Relaxed structures from a DFT study of these cases:
- an O vacancy with added 2 Cl near the interface of amorphous HfO2 on amorphous In2O3
- an O vacancy near the interface of amorphous HfO2 on amorphous In2O3

They can include metastable forms and reference structures, such as a clean host or a free molecule. Learned potentials proposed many of the starting structures, and made any amorphous part.

A periodic cell (Cl2Hf40In52O157), relaxed in HSE06:
251
Lattice="11 0 0 0 11 0 0 0 26.2338" pbc="T T T"
O 10.898 9.51 0.035
Hf 5.42 5.612 0.254
Hf 7.703 8.165 0.251
O 5.806 9.521 0.274
O 10.93 4.564 0.426
O 9.511 7.23 0.366
O 1.051 0.875 0.544
O 3.741 6.56 0.576
In 9.816 0.223 0.656
O 7.724 0.845 0.747
In 1.697 5.732 0.782
O 2.671 3.715 0.987
O 2.776 9.765 1.116
In 0.732 2.888 1.332
In 5.703 0.413 1.374
In 4.266 8.374 1.465
O 3.766 1.35 1.59
O 6.364 7.29 1.641
O 8.626 9.378 1.716
O 9.877 1.988 1.878
In 10.679 8.401 1.94
In 7.927 2.913 2.004
O 5.516 4.718 2.038
O 1.475 7.384 2.163
In 2.102 0.221 2.441
O 6.091 2.109 2.593
In 4.177 3.173 2.649
O 8.241 4.797 2.938
O 0.992 4.891 2.861
O 0.18 10.255 3.064
O 1.325 2.035 3.24
O 5.575 10.286 3.212
In 7.39 9.278 3.337
In 6.51 5.983 3.381
O 4.155 7.675 3.463
In 10.111 5.402 3.561
O 10.044 7.502 3.778
In 10.262 1.544 3.904
In 2.316 6.586 3.863
O 8.227 2.114 4.078
O 3.461 4.622 4.128
O 7.168 7.62 4.436
In 6.283 1.067 4.526
O 2.621 10.656 4.493
O 4.312 2.13 4.603
In 1.564 3.701 4.583
O 10.424 3.533 4.725
In 4.162 9.174 4.918
O 7.813 10.543 4.908
In 0.749 9.697 5.032
O 6.378 5.096 5.36
O 2.18 8.164 5.41
In 8.247 3.67 5.493
O 9.191 5.548 5.631
O 1.282 5.669 5.571
In 8.93 7.573 5.617
O 10.629 0.538 5.652
In 4.732 3.851 5.771
In 3.156 1 6.093
O 5.025 10.816 6.125
O 6.639 2.484 6.173
O 1.751 2.619 6.339
O 10.31 8.987 6.456
In 8.896 10.636 6.619
O 4.599 8.062 6.712
In 10.746 4.987 6.924
In 6.006 6.451 7.091
In 2.597 6.817 7.058
O 7.573 7.94 7.144
O 4.163 5.358 7.168
O 4.149 2.497 7.41
O 9.598 3.19 7.381
In 0.275 1.651 7.458
O 1.837 10.996 7.553
In 5.942 1.484 7.813
In 5.676 9.465 7.926
O 7.332 10.856 8.031
O 1.547 5.107 8.12
O 10.018 0.199 8.33
O 10.04 6.487 8.252
In 0.249 9.395 8.462
In 2.938 3.682 8.6
O 7.268 5.279 8.552
O 1.661 7.814 8.698
O 4.668 0.129 8.928
In 8.23 7.254 9.067
O 1.402 2.26 9.249
O 6.015 7.821 9.163
In 8.66 3.484 9.297
O 6.632 2.51 9.507
In 2.62 0.495 9.566
In 0.526 5.999 9.675
O 9.518 8.918 9.683
O 10.389 4.316 9.996
O 4.116 4.427 10.046
In 8.569 10.841 9.992
In 6.09 4.627 10.15
O 1.205 10.118 10.261
O 9.294 1.798 10.615
In 5.499 1.05 10.802
In 2.147 8.389 10.824
O 6.681 10.22 10.826
O 3.548 1.813 10.98
O 3.71 7.189 11.011
In 0.354 2.84 11.058
O 7.905 7.328 11.211
In 5.704 8.026 11.227
O 7.857 4.299 11.263
O 0.438 7.196 11.349
O 1.674 4.728 11.469
Cl 3.894 10.148 11.683
O 5.774 5.905 11.821
In 9.659 8.264 11.822
In 3.699 5.29 11.95
O 8.943 10.276 12.132
In 8.323 2.644 12.401
O 6.628 1.404 12.487
O 0.974 1.497 12.617
In 7.658 5.83 12.803
O 10.312 3.619 12.852
In 0.265 5.455 12.855
In 3.057 2.187 13.018
O 4.534 3.603 13.083
In 7.018 10.444 13.07
In 10.554 10.993 13.188
O 5.851 8.725 13.316
O 9.532 6.631 13.359
Cl 2.641 8.26 13.508
O 10.812 8.979 13.475
O 9.292 1.542 13.936
O 1.737 3.719 14.161
O 7.348 3.695 14.164
O 4.057 5.837 14.212
O 3.66 0.827 14.477
Hf 0.184 2.555 14.604
O 6.611 6.326 14.582
O 0.786 6.173 14.725
Hf 5.43 4.246 14.803
Hf 4.883 7.703 14.856
In 2.234 10.293 14.866
O 0.553 0.463 15.025
O 7.051 0.219 15.1
Hf 10.474 7.753 15.078
O 8.58 8.561 15.404
Hf 8.002 2.178 15.532
Hf 2.469 5.359 15.528
O 9.755 3.535 15.657
O 1.087 8.721 15.831
O 3.67 3.75 15.953
O 3.868 9.636 15.984
Hf 4.962 0.524 16.126
O 5.954 2.484 16.086
O 3.353 7.048 16.298
O 9.484 6.322 16.4
O 5.971 8.155 16.383
O 9.244 0.882 16.5
Hf 7.439 6.91 16.524
O 0.982 2.333 16.576
O 5.92 5.263 16.629
Hf 8.222 10.121 16.688
Hf 9.469 4.559 17.345
O 1.811 4.947 17.39
Hf 2.396 8.461 17.36
O 10.19 9.736 17.363
O 6.216 10.574 17.387
Hf 0.138 0.639 17.463
O 8.033 3.12 17.45
O 3.747 1.1 17.57
Hf 2.637 3.001 17.649
O 1.724 10.371 17.831
Hf 6.306 3.96 18.002
O 8.049 8.369 18.004
O 0.801 7.404 18.172
O 7.749 5.56 18.273
O 4.481 3.364 18.557
O 10.702 4.345 18.828
O 8.233 10.682 18.808
Hf 10.139 8.453 18.945
O 1.572 1.577 18.965
O 10.164 1.479 19.069
Hf 6.543 9.656 19.139
O 3.275 8.941 19.219
Hf 2.988 0.071 19.382
Hf 1.298 5.73 19.378
O 5.896 7.791 19.517
O 2.199 3.796 19.642
O 3.232 6.158 19.637
O 5.003 10.748 19.9
O 9.156 7.042 19.989
O 6.188 4.451 20.082
Hf 0.317 2.84 20.155
Hf 7.212 6.361 20.252
O 10.451 9.838 20.315
Hf 8.941 0.581 20.443
Hf 4.147 3.63 20.524
O 0.544 7.427 20.636
Hf 4.07 7.573 20.596
O 7.23 1.785 20.681
O 3.701 1.662 20.828
O 7.176 10.185 21.093
O 0.364 4.87 21.184
O 1.969 10.664 21.209
O 9.653 2.419 21.352
O 8.457 5.088 21.393
Hf 5.662 0.742 21.568
O 5.511 6.552 21.616
Hf 0.888 9.043 21.811
Hf 7.46 3.461 21.899
Hf 9.955 6.472 21.887
O 1.141 2.408 22.015
O 3.245 4.667 21.981
O 7.833 7.556 22.028
O 2.812 7.983 22.123
O 5.398 2.837 22.175
O 9.329 0.072 22.405
O 10.042 8.464 22.692
O 4.288 10.866 22.735
Hf 2.539 1.029 22.809
Hf 8.062 9.514 22.896
Hf 1.373 4.4 23.02
O 0.679 6.403 23.211
Hf 10.277 1.708 23.287
O 6.509 4.725 23.297
Hf 6.56 6.753 23.438
O 6.796 0.276 23.531
O 8.282 2.719 23.531
Hf 4.468 4.372 23.629
O 6.181 8.781 23.683
O 0.872 0.499 23.795
O 3.027 2.788 23.819
O 1.167 8.949 23.895
O 10.816 3.578 24.01
O 9.229 6.235 23.962
Hf 2.631 7.252 24.115
O 4.652 6.383 24.167
O 2.561 5.186 24.457
Hf 5.045 10.269 24.565
Hf 10.463 7.836 24.754
O 8.581 8.983 24.827
O 3.177 0.439 24.866
O 9.405 1.052 25.028
O 3.51 8.914 24.955
Hf 7.473 1.702 25.106
In 9.418 4.619 25.265
O 6.935 6.542 25.491
Hf 1.784 10.137 25.542
O 5.5 1.138 25.568
O 4.955 3.898 25.55
O 1.225 7.238 25.648
In 3.555 2.266 25.875
O 7.904 3.497 26.154
